Relaxed structures: R-3m BaTiF6(01-12) on Pca21 HfO2(110)

1 cell of BaTiF6(01-12) on 1 of HfO2(110), with [01-1-1] along [001]; the film is strained by +3.5% and −1.4% in the plane and −0.9% along its normal. The learned potential PET-MAD placed the film on the substrate, for up to three pairs of terminations. DFT then relaxed up to 6 Å on each side of the interface, with the rest of the substrate held and the rest of the film rigid, and the same atoms of each slab alone.

The interface (6 Ba, 36 F, 20 Hf, 40 O and 6 Ti atoms), relaxed in r2SCAN+rVV10:
108
Lattice="5.0371 0 0 0 7.2403 0 0 0 50.4" pbc="T T F"
O 3.401 0.472 7.082
O 1.214 3.314 7.051
O 3.82 3.242 7.226
Hf 4.978 1.577 7.528
Hf 0.032 4.904 7.494
O 0.848 6.813 7.574
O 3.265 5.319 8.385
Hf 2.527 3.36 8.804
Hf 2.541 7.155 8.826
O 1.272 1.675 9.152
O 3.815 1.631 9.261
O 0.751 4.509 9.254
O 1.259 6.786 10.627
O 3.223 3.944 10.675
O 3.778 6.698 10.768
Hf 0.021 1.244 10.94
Hf 5.015 5.037 11.087
O 0.703 3.073 11.536
O 3.213 1.577 11.98
Hf 2.522 6.875 12.486
Hf 2.522 3.377 12.614
O 0.694 0.687 12.835
O 1.261 5.201 12.76
O 3.779 5.086 12.87
O 3.213 0.195 14.311
O 1.261 3.036 14.275
O 3.779 2.921 14.386
Hf 0.003 4.745 14.531
Hf 0.003 1.247 14.659
O 0.694 6.545 15.165
O 3.213 5.05 15.598
Hf 2.522 3.107 16.104
Hf 2.522 6.85 16.231
O 1.261 1.434 16.377
O 3.779 1.319 16.487
O 0.694 4.16 16.452
O 3.213 3.668 17.928
O 1.261 6.509 17.893
O 3.779 6.394 18.003
Hf 0.003 0.978 18.148
Hf 0.003 4.721 18.276
O 0.696 2.775 18.792
O 3.228 1.282 19.22
Hf 2.515 6.586 19.722
Hf 2.5 3.068 19.859
O 1.27 4.916 19.941
O 0.76 0.46 20.092
O 3.789 4.753 20.113
O 3.314 7.01 21.538
O 3.8 2.575 21.608
O 1.28 2.898 21.627
Hf 4.998 4.485 21.75
Hf 0.01 0.93 21.951
O 0.807 6.19 22.313
O 3.376 4.7 22.949
O 1.345 1.14 23.447
Hf 2.598 2.727 23.364
Hf 2.504 6.565 23.429
O 3.785 0.943 23.751
O 1.087 3.962 24.159
F 0.971 6.337 24.92
F 3.149 5.765 25.296
F 3.039 3.036 25.371
Ti 1.511 4.557 25.844
Ba 4.52 0.774 26.304
F 0.645 3.053 26.628
F 0.237 5.448 26.918
F 1.893 0.583 27.426
F 2.53 4.502 27.45
F 3.62 2.046 28.647
F 3.778 6.693 28.738
Ti 2.474 0.673 29.221
Ba 4.98 4.289 29.176
F 1.177 1.926 29.746
F 1.252 6.636 29.792
F 2.38 4.328 30.601
F 3.171 0.708 30.933
F 4.364 3.064 31.703
F 4.364 5.592 31.705
Ba 0.605 0.708 32.317
Ti 3.123 4.328 32.316
F 1.879 3.068 32.927
F 1.875 5.585 32.929
F 3.075 0.708 33.698
F 3.866 4.328 34.03
F 0.022 1.972 34.802
F 0.022 6.685 34.8
Ti 3.818 0.708 35.413
Ba 1.3 4.328 35.414
F 2.57 1.965 36.026
F 2.574 6.688 36.025
F 3.77 4.328 36.795
F 4.561 0.708 37.127
F 0.696 3.052 37.939
F 0.699 5.601 37.941
Ti 4.5 4.327 38.491
Ba 1.961 0.708 38.621
F 3.256 3.055 39.087
F 3.258 5.602 39.089
F 4.441 0.71 39.988
F 0.123 4.327 40.266
F 1.388 1.982 41.046
F 1.384 6.672 41.045
Ba 2.588 4.326 41.419
Ti 0.113 0.709 41.763
F 4.05 2.145 42.206
F 4.053 6.511 42.207
F 0.945 0.715 43.34

The strained slab of R-3m BaTiF6(01-12) alone (6 Ba, 36 F and 6 Ti atoms), relaxed in r2SCAN+rVV10:
48
Lattice="5.0371 0 0 0 7.2403 0 0 0 32" pbc="T T F"
F 0.959 4.342 6.55
F 2.89 2.902 7.698
F 2.889 5.779 7.698
Ti 1.79 4.34 8.131
Ba 4.36 0.719 8.455
F 0.512 3.067 8.848
F 0.511 5.612 8.848
F 1.786 0.719 9.596
F 2.492 4.342 9.911
F 3.688 1.991 10.778
F 3.69 6.69 10.779
Ba 4.976 4.34 11.256
Ti 2.441 0.72 11.373
F 1.206 1.993 11.924
F 1.207 6.686 11.926
F 2.377 4.341 12.737
F 3.169 0.721 13.069
F 4.362 3.077 13.839
F 4.362 5.605 13.841
Ba 0.602 0.72 14.453
Ti 3.12 4.341 14.452
F 1.877 3.081 15.063
F 1.873 5.598 15.065
F 3.072 0.721 15.834
F 3.864 4.341 16.166
F 0.02 1.984 16.938
F 0.019 6.697 16.936
Ti 3.815 0.721 17.549
Ba 1.297 4.341 17.55
F 2.568 1.977 18.162
F 2.571 6.701 18.161
F 3.767 4.341 18.931
F 4.559 0.721 19.263
F 0.694 3.065 20.075
F 0.697 5.613 20.077
Ti 4.498 4.34 20.627
Ba 1.959 0.721 20.757
F 3.253 3.068 21.223
F 3.256 5.615 21.225
F 4.438 0.723 22.124
F 0.121 4.34 22.402
F 1.386 1.994 23.182
F 1.382 6.684 23.181
Ba 2.586 4.338 23.555
Ti 0.11 0.721 23.899
F 4.048 2.158 24.342
F 4.051 6.524 24.343
F 0.942 0.728 25.476

The interface (6 Ba, 36 F, 20 Hf, 40 O and 6 Ti atoms), relaxed in r2SCAN+rVV10:
108
Lattice="5.0371 0 0 0 7.2403 0 0 0 50.4" pbc="T T F"
O 2.795 5.448 6.588
Hf 2.341 3.586 7.354
O 1.345 1.646 7.475
O 3.802 1.599 7.473
Hf 2.594 7.216 7.522
O 0.573 4.338 7.634
O 1.236 6.777 8.976
Hf 0.006 1.331 9.098
O 3.14 4.017 9.06
O 3.785 6.713 9.129
Hf 0.004 5.002 9.416
O 0.665 3.06 9.937
O 3.188 1.602 10.292
Hf 2.492 6.926 10.874
Hf 2.506 3.368 11.005
O 1.266 5.207 11.128
O 0.689 0.696 11.181
O 3.778 5.075 11.23
O 1.261 3.036 12.643
O 3.213 0.195 12.678
O 3.779 2.921 12.753
Hf 0.003 4.745 12.899
Hf 0.003 1.247 13.026
O 0.694 6.545 13.533
O 3.213 5.05 13.965
Hf 2.522 3.107 14.471
Hf 2.522 6.85 14.599
O 1.261 1.434 14.744
O 0.694 4.16 14.819
O 3.779 1.319 14.855
O 3.213 3.668 16.295
O 1.261 6.509 16.26
O 3.779 6.394 16.37
Hf 0.003 0.978 16.516
Hf 0.003 4.721 16.644
O 0.694 2.778 17.15
O 3.213 1.283 17.582
Hf 2.522 6.581 18.088
Hf 2.522 3.083 18.216
O 0.694 0.393 18.436
O 1.261 4.907 18.362
O 3.779 4.792 18.472
O 1.275 2.733 19.853
O 3.212 7.176 19.895
O 3.796 2.627 20.117
Hf 0.033 4.419 20.117
Hf 0.01 0.945 20.263
O 0.73 6.251 20.67
O 3.362 4.817 21.286
Hf 2.416 6.512 21.783
O 1.293 1.167 21.949
Hf 2.6 2.822 21.859
O 0.89 3.95 22.019
O 3.84 0.764 22.241
O 3.482 3.475 23.501
O 1.28 6.208 23.451
Hf 0.146 0.674 23.826
Hf 0.195 4.285 23.873
O 0.907 2.446 24.327
O 4.126 5.93 24.721
F 3.533 1.149 24.879
F 0.744 0.226 25.919
F 0.801 4.578 25.919
Ti 4.537 6.038 26.465
Ba 2.247 2.369 26.674
F 3.43 4.687 27.137
F 3.351 7.21 27.274
F 4.699 2.341 27.9
F 0.49 5.973 28.089
F 1.535 1.059 29.121
F 1.529 3.638 29.126
Ba 2.79 5.956 29.65
Ti 0.297 2.341 29.668
F 4.09 1.066 30.237
F 4.087 3.616 30.234
F 0.214 5.961 31.052
F 1.005 2.341 31.384
F 2.198 4.697 32.154
F 2.198 7.225 32.155
Ba 3.476 2.341 32.767
Ti 0.957 5.961 32.766
F 4.75 4.701 33.378
F 4.746 7.218 33.379
F 0.908 2.341 34.149
F 1.7 5.961 34.481
F 2.893 1.077 35.251
F 2.893 3.605 35.252
Ti 1.652 2.341 35.864
Ba 4.171 5.961 35.864
F 0.408 1.081 36.475
F 0.404 3.597 36.476
F 1.603 5.961 37.246
F 2.395 2.341 37.578
F 3.567 4.685 38.389
F 3.57 7.234 38.391
Ti 2.334 5.96 38.942
Ba 4.832 2.341 39.072
F 1.089 4.688 39.537
F 1.092 7.235 39.539
F 2.275 2.343 40.439
F 2.994 5.96 40.717
F 4.255 1.064 41.495
F 4.259 3.615 41.497
Ba 0.422 5.958 41.869
Ti 2.984 2.342 42.214
F 1.887 0.904 42.657
F 1.884 3.778 42.657
F 3.816 2.348 43.79
